Relaxed structures from a DFT study of N on O's site in a stack of monoclinic HfO2(010) between Pt(111) electrodes

They can include metastable forms and reference structures, such as a clean host or a free molecule. Learned potentials proposed many of the starting structures, and made any amorphous part.

A periodic cell (Hf56NO111Pt80), relaxed in r2SCAN:
248
Lattice="10.9768 0 0 3.1423 9.7328 0 -0.1696 0.1661 30.4492" pbc="T T T"
Pt 6.237 4.589 0.016
Pt 11.848 4.752 0.008
Pt 6.643 9.647 0.022
Pt 7.552 2.182 0.087
Pt 10.296 2.304 0.064
Pt 9.058 4.789 0.073
Pt 5.128 7.122 0.111
Pt 10.549 7.225 0.062
Pt 3.796 9.648 0.114
Pt 9.331 9.609 0.068
Pt 11.992 9.564 0.135
Pt 2.333 7.164 0.206
Pt 0.727 1.502 2.322
Pt 3.47 1.461 2.27
Pt 2.183 3.904 2.25
Pt 4.924 3.856 2.255
Pt 7.69 3.864 2.338
Pt 3.7 6.289 2.32
Pt 6.441 6.29 2.292
Pt 5.155 8.794 2.312
Pt 6.175 1.437 2.396
Pt 10.43 3.904 2.35
Pt 9.17 6.315 2.389
Pt 11.909 6.342 2.42
Pt 7.904 8.746 2.391
Pt 8.95 1.452 2.457
Pt 10.629 8.766 2.482
Pt 13.384 8.765 2.454
Pt 3.562 3.013 4.526
Pt 5.052 5.442 4.545
Pt 2.095 0.592 4.608
Pt 6.315 3 4.598
Pt 11.803 3.029 4.623
Pt 2.321 5.452 4.608
Pt 7.8 5.467 4.603
Pt 3.779 7.885 4.65
Pt 6.509 7.887 4.581
Pt 4.831 0.575 4.66
Pt 10.339 0.601 4.71
Pt 9.064 3.042 4.684
Pt 10.546 5.465 4.692
Pt 9.285 7.902 4.689
Pt 12.039 7.9 4.744
Pt 7.599 0.602 4.771
Pt 3.681 4.607 6.801
Pt 6.472 4.613 6.788
Pt 5.171 7.038 6.834
Pt 2.201 2.14 6.883
Pt 4.928 2.142 6.852
Pt 11.905 4.608 6.922
Pt 7.956 7.018 6.887
Pt 3.857 9.444 6.936
Pt 6.607 9.404 6.913
Pt 7.744 2.214 6.993
Pt 10.441 2.172 6.986
Pt 9.188 4.601 6.986
Pt 2.443 7.035 7.018
Pt 10.658 7.056 6.999
Pt 9.35 9.468 7.018
Pt 12.11 9.47 7.075
Pt 5.117 3.822 8.981
Pt 3.547 1.219 9.141
Pt 6.357 1.42 9.145
Pt 2.371 3.796 9.074
Pt 6.533 6.193 9.092
Pt 0.728 1.221 9.169
Pt 3.808 6.26 9.24
Pt 12.05 6.211 9.294
Pt 7.923 8.465 9.28
Pt 5.182 8.579 9.335
Pt 10.7 8.647 9.326
Pt 10.601 3.783 9.438
Pt 7.908 3.918 9.366
Pt 9.047 1.357 9.515
Pt 9.386 6.191 9.5
Pt 13.439 8.608 9.497
O 6.341 1.801 11.104
O 2.44 3.677 11.082
O 3.567 0.92 11.154
O 0.868 1.205 11.181
O 4.376 5.996 11.201
O 7.546 4.376 11.403
O 7.78 8.005 11.389
O 10.313 8.874 11.379
Hf 11.574 3.056 11.8
Hf 6.352 6.161 11.829
Hf 12.368 8.836 11.948
Hf 5.327 0.293 11.995
Hf 7.917 2.54 12.247
Hf 9.583 7.013 12.225
Hf 5.224 9.68 12.266
Hf 3.505 4.65 12.476
O 11.68 7.168 12.724
O 9.939 2.482 12.841
O 5.498 4.798 13.062
O 5.454 7.754 13.246
O 3.09 9.051 13.162
O 8.546 0.466 13.326
O 3.77 0.133 13.4
O 1.48 4.121 13.369
O 10.073 5.438 13.441
O 7.786 6.481 13.386
O 6.214 1.624 13.459
O 1.412 1.421 13.565
O 3.858 3.018 13.626
O 9.249 8.607 13.606
O 3.015 6.096 13.735
O 7.763 3.536 13.948
Hf 10.399 1.069 14.367
Hf 11.948 5.867 14.397
Hf 7.292 8.244 14.533
Hf 5.715 3.405 14.566
Hf 3.86 7.579 14.812
Hf 7.014 0.291 14.945
Hf 2.318 2.717 14.945
Hf 8.591 5.128 14.93
O 12.791 7.495 15.39
O 11.208 2.562 15.515
O 6.525 4.993 15.602
O 8.198 9.744 15.692
O 8.898 0.851 15.867
O 10.495 5.649 15.911
O 5.736 8.106 15.891
O 3.419 9.38 15.894
O 1.856 4.497 15.983
O 8.129 6.912 16.028
O 6.547 2.025 16.077
O 4.213 3.242 16.071
O 2.62 1.283 16.33
O 10.511 8.567 16.299
O 8.882 3.789 16.445
O 4.129 6.232 16.355
Hf 10.915 3.904 17.045
Hf 12.488 8.754 16.979
Hf 4.641 1.426 17.102
Hf 6.184 6.322 17.078
Hf 8.094 2.25 17.53
Hf 3.372 4.676 17.498
Hf 9.667 7.112 17.525
Hf 4.927 9.518 17.469
O 11.762 7.164 18.042
O 10.119 2.359 18.141
O 5.378 4.802 18.173
O 6.91 9.67 18.172
O 1.48 4.084 18.508
O 7.697 6.448 18.536
O 3.044 8.948 18.466
O 8.537 0.43 18.553
O 6.167 1.665 18.578
O 3.812 2.856 18.634
O 10.112 5.292 18.611
O 5.367 7.729 18.575
O 1.471 1.143 18.952
O 7.749 3.572 19.015
O 3.058 6 19.014
N 9.355 8.404 19.002
Hf 10.419 0.995 19.616
Hf 11.993 5.899 19.621
Hf 7.366 8.318 19.619
Hf 5.717 3.452 19.669
Hf 6.954 0.213 20.043
Hf 2.276 2.67 20.065
Hf 8.556 5.145 20.08
Hf 3.86 7.56 20.058
O 11.233 2.532 20.722
O 12.769 7.464 20.703
O 4.936 0.145 20.758
O 6.522 4.985 20.767
O 8.896 0.827 21.092
O 4.175 3.279 21.127
O 10.459 5.736 21.124
O 5.757 8.124 21.114
O 1.811 4.48 21.172
O 3.417 9.356 21.171
O 6.504 2.075 21.283
O 8.098 6.901 21.253
O 8.899 3.746 21.531
O 2.629 1.331 21.573
O 4.163 6.214 21.56
O 10.418 8.697 21.669
Hf 10.886 3.895 22.186
Hf 6.192 6.358 22.223
Hf 12.466 8.792 22.216
Hf 4.65 1.479 22.253
Hf 3.346 4.658 22.623
Hf 4.957 9.523 22.635
Hf 8.071 2.215 22.667
Hf 9.656 7.139 22.681
O 10.106 2.372 23.33
O 5.339 4.851 23.366
O 11.687 7.247 23.359
O 7.024 9.654 23.367
O 3.8 2.883 23.731
O 1.439 4.069 23.708
O 10.078 5.302 23.721
O 5.392 7.738 23.74
O 3.036 8.918 23.671
O 8.507 0.442 23.772
O 7.742 6.601 23.761
O 6.172 1.62 23.88
O 7.681 3.664 24.017
O 2.981 6.011 24.116
O 1.517 1.117 24.157
O 9.422 8.389 24.364
Hf 10.436 0.994 24.77
Hf 5.677 3.467 24.783
Hf 11.959 5.84 24.767
Hf 7.357 8.379 24.862
Hf 8.514 5.157 25.152
Hf 3.896 7.489 25.159
Hf 2.31 2.684 25.272
Hf 7.048 0.255 25.428
O 6.564 4.947 25.892
O 11.281 2.427 25.966
O 8.176 9.831 26.07
O 8.937 0.71 26.205
O 4.211 3.119 26.214
O 10.359 5.674 26.193
O 12.863 7.174 26.162
O 5.766 8.12 26.2
O 3.428 9.208 26.235
O 8.912 3.559 26.346
O 1.748 4.419 26.38
O 4.249 6.041 26.63
O 8.088 6.89 26.622
O 2.6 1.345 26.792
O 6.565 2.013 26.76
O 10.605 8.529 27.093
Hf 10.699 3.786 27.326
Hf 6.19 6.303 27.403
Hf 12.676 8.94 27.441
Hf 4.567 1.522 27.458
Hf 4.992 9.428 27.735
Hf 2.613 5.659 27.783
Hf 9.798 6.828 27.894
Hf 7.758 3.187 27.998
O 6.305 4.583 28.43
O 8.933 4.972 28.412
O 11.495 5.423 28.396
O 9.688 2.485 28.509
O 6.893 9.626 28.471
O 2.178 7.395 28.644
O 5.042 7.528 28.566
O 3.219 9.856 28.571
Pt 4.69 2.398 30.144
Pt 3.383 4.799 30.203
Pt 1.958 2.481 30.337
Pt 7.707 7.357 30.441

A periodic cell (Hf56NO111Pt80, net moment 27.9 μB), relaxed in HSE06:
248
Lattice="10.9768 0 0 3.1423 9.7328 0 -0.1696 0.1661 30.4492" pbc="T T T"
Pt 2.181 2.303 0.02
Pt 6.297 4.595 0.02
Pt 11.891 4.758 0.002
Pt 7.919 7.17 0.003
Pt 6.675 9.622 0.037
Pt 7.583 2.171 0.126
Pt 10.316 2.301 0.068
Pt 9.107 4.774 0.072
Pt 5.16 7.113 0.111
Pt 10.584 7.215 0.064
Pt 3.807 9.631 0.118
Pt 9.365 9.585 0.091
Pt 12.023 9.56 0.129
Pt 2.367 7.167 0.194
Pt 3.493 1.441 2.304
Pt 0.737 1.48 2.337
Pt 2.203 3.902 2.266
Pt 4.949 3.852 2.281
Pt 3.724 6.291 2.327
Pt 6.471 6.276 2.302
Pt 5.168 8.778 2.318
Pt 6.204 1.409 2.43
Pt 7.714 3.849 2.37
Pt 10.451 3.871 2.361
Pt 9.198 6.292 2.39
Pt 11.931 6.324 2.415
Pt 7.932 8.724 2.399
Pt 8.964 1.433 2.481
Pt 10.661 8.737 2.474
Pt 13.399 8.75 2.461
Pt 2.081 0.589 4.607
Pt 4.804 0.592 4.647
Pt 3.56 3.024 4.553
Pt 6.306 3.004 4.615
Pt 11.794 3.026 4.628
Pt 2.324 5.442 4.604
Pt 5.048 5.454 4.558
Pt 7.791 5.47 4.608
Pt 6.504 7.896 4.571
Pt 10.34 0.608 4.714
Pt 9.051 3.028 4.699
Pt 10.537 5.46 4.662
Pt 3.763 7.887 4.663
Pt 9.288 7.911 4.693
Pt 12.031 7.902 4.714
Pt 7.576 0.6 4.788
Pt 3.655 4.62 6.819
Pt 6.437 4.626 6.797
Pt 5.154 7.061 6.825
Pt 2.171 2.162 6.874
Pt 4.913 2.159 6.858
Pt 11.88 4.633 6.899
Pt 7.921 7.034 6.868
Pt 6.586 9.439 6.892
Pt 3.828 9.473 6.928
Pt 7.722 2.247 7.005
Pt 10.407 2.194 6.99
Pt 9.167 4.631 6.955
Pt 2.422 7.049 7.005
Pt 10.64 7.079 6.975
Pt 9.308 9.48 7.022
Pt 12.072 9.488 7.055
Pt 5.101 3.825 9.007
Pt 3.535 1.232 9.145
Pt 6.337 1.423 9.149
Pt 2.368 3.81 9.077
Pt 6.523 6.209 9.086
Pt 0.73 1.235 9.175
Pt 3.816 6.263 9.238
Pt 12.039 6.235 9.258
Pt 7.928 8.485 9.276
Pt 5.179 8.593 9.285
Pt 10.685 8.662 9.332
Pt 10.585 3.8 9.381
Pt 7.883 3.921 9.357
Pt 9.362 6.198 9.437
Pt 9.039 1.36 9.483
Pt 13.432 8.622 9.45
O 3.55 0.927 11.132
O 6.35 1.79 11.087
O 2.396 3.718 11.062
O 0.853 1.226 11.166
O 4.353 6.026 11.184
O 7.785 8.015 11.345
O 10.315 8.868 11.345
O 7.548 4.379 11.362
Hf 11.543 3.079 11.76
Hf 6.335 6.162 11.808
Hf 12.362 8.842 11.926
Hf 5.312 0.298 11.968
Hf 7.907 2.548 12.228
Hf 9.575 7.026 12.203
Hf 5.208 9.7 12.253
Hf 3.485 4.664 12.453
O 11.666 7.183 12.713
O 9.928 2.491 12.828
O 5.481 4.798 13.028
O 3.076 9.06 13.146
O 5.444 7.771 13.229
O 8.538 0.472 13.302
O 3.763 0.134 13.372
O 6.205 1.634 13.443
O 1.458 4.127 13.351
O 10.059 5.464 13.433
O 7.774 6.497 13.36
O 1.401 1.414 13.566
O 3.84 3.044 13.618
O 9.234 8.62 13.574
O 2.998 6.101 13.722
O 7.743 3.552 13.923
Hf 10.392 1.077 14.354
Hf 11.937 5.873 14.385
Hf 5.703 3.414 14.55
Hf 7.28 8.253 14.516
Hf 3.845 7.581 14.803
Hf 6.999 0.298 14.925
Hf 2.302 2.722 14.932
Hf 8.575 5.134 14.915
O 12.787 7.491 15.389
O 11.201 2.561 15.511
O 6.516 4.998 15.587
O 8.19 9.747 15.675
O 8.883 0.848 15.851
O 10.481 5.646 15.901
O 5.724 8.105 15.877
O 3.406 9.378 15.886
O 1.842 4.495 15.976
O 8.114 6.913 16.014
O 6.534 2.025 16.064
O 4.201 3.241 16.061
O 2.616 1.286 16.321
O 4.127 6.23 16.343
O 10.504 8.569 16.281
O 8.875 3.789 16.428
Hf 10.9 3.908 17.038
Hf 12.474 8.759 16.971
Hf 4.63 1.428 17.093
Hf 6.171 6.325 17.069
Hf 8.084 2.256 17.519
Hf 3.365 4.678 17.488
Hf 9.658 7.122 17.515
Hf 4.919 9.526 17.46
O 11.743 7.178 18.044
O 10.102 2.371 18.141
O 5.365 4.81 18.169
O 6.896 9.679 18.169
O 8.53 0.443 18.548
O 1.472 4.093 18.503
O 7.689 6.458 18.53
O 3.036 8.96 18.461
O 6.16 1.675 18.571
O 3.806 2.866 18.629
O 10.104 5.304 18.607
O 5.359 7.739 18.566
O 1.455 1.152 18.943
O 7.736 3.581 19.005
O 3.043 6.008 19.001
N 9.339 8.416 18.989
Hf 10.413 1.001 19.613
Hf 11.988 5.903 19.617
Hf 7.362 8.323 19.614
Hf 5.712 3.457 19.665
Hf 6.945 0.212 20.042
Hf 2.267 2.669 20.061
Hf 8.547 5.145 20.076
Hf 3.851 7.559 20.053
O 11.234 2.529 20.727
O 12.772 7.457 20.709
O 4.939 0.139 20.764
O 6.523 4.984 20.766
O 8.89 0.82 21.093
O 4.168 3.273 21.126
O 10.453 5.729 21.126
O 5.75 8.12 21.113
O 1.805 4.474 21.172
O 3.41 9.35 21.17
O 6.497 2.069 21.285
O 8.093 6.895 21.255
O 8.899 3.743 21.531
O 2.631 1.327 21.569
O 4.166 6.21 21.553
O 10.424 8.687 21.663
Hf 10.881 3.893 22.192
Hf 6.188 6.359 22.223
Hf 12.462 8.788 22.22
Hf 4.643 1.478 22.255
Hf 3.344 4.66 22.619
Hf 4.955 9.522 22.634
Hf 8.072 2.214 22.668
Hf 9.658 7.134 22.684
O 10.1 2.372 23.335
O 5.334 4.852 23.361
O 11.681 7.249 23.372
O 7.016 9.659 23.376
O 3.8 2.891 23.732
O 1.441 4.076 23.713
O 10.08 5.307 23.734
O 5.394 7.741 23.744
O 3.038 8.92 23.676
O 8.509 0.446 23.777
O 7.745 6.603 23.77
O 6.173 1.625 23.891
O 7.68 3.661 24.026
O 2.981 6.012 24.12
O 1.513 1.118 24.158
O 9.415 8.395 24.367
Hf 10.44 0.989 24.775
Hf 5.678 3.474 24.778
Hf 11.966 5.838 24.779
Hf 7.359 8.38 24.864
Hf 8.512 5.147 25.167
Hf 3.897 7.48 25.172
Hf 2.312 2.674 25.28
Hf 7.051 0.247 25.444
O 6.558 4.949 25.888
O 11.284 2.424 25.97
O 8.181 9.823 26.089
O 8.945 0.687 26.208
O 4.226 3.095 26.214
O 10.367 5.659 26.214
O 12.877 7.159 26.181
O 5.774 8.101 26.209
O 3.433 9.198 26.246
O 8.904 3.563 26.381
O 1.756 4.409 26.393
O 4.251 6.038 26.653
O 8.094 6.863 26.651
O 2.61 1.34 26.804
O 6.581 1.982 26.814
O 10.62 8.511 27.101
Hf 10.705 3.78 27.335
Hf 6.191 6.282 27.419
Hf 4.581 1.516 27.475
Hf 12.688 8.935 27.463
Hf 5.008 9.414 27.741
Hf 2.616 5.649 27.806
Hf 9.805 6.819 27.912
Hf 7.782 3.161 28.046
O 11.519 5.393 28.426
O 9.72 2.475 28.534
O 6.335 4.567 28.455
O 8.965 4.953 28.453
O 6.888 9.658 28.511
O 5.088 7.528 28.588
O 3.249 9.834 28.591
O 2.191 7.384 28.657
Pt 4.734 2.387 30.232
Pt 3.431 4.81 30.247
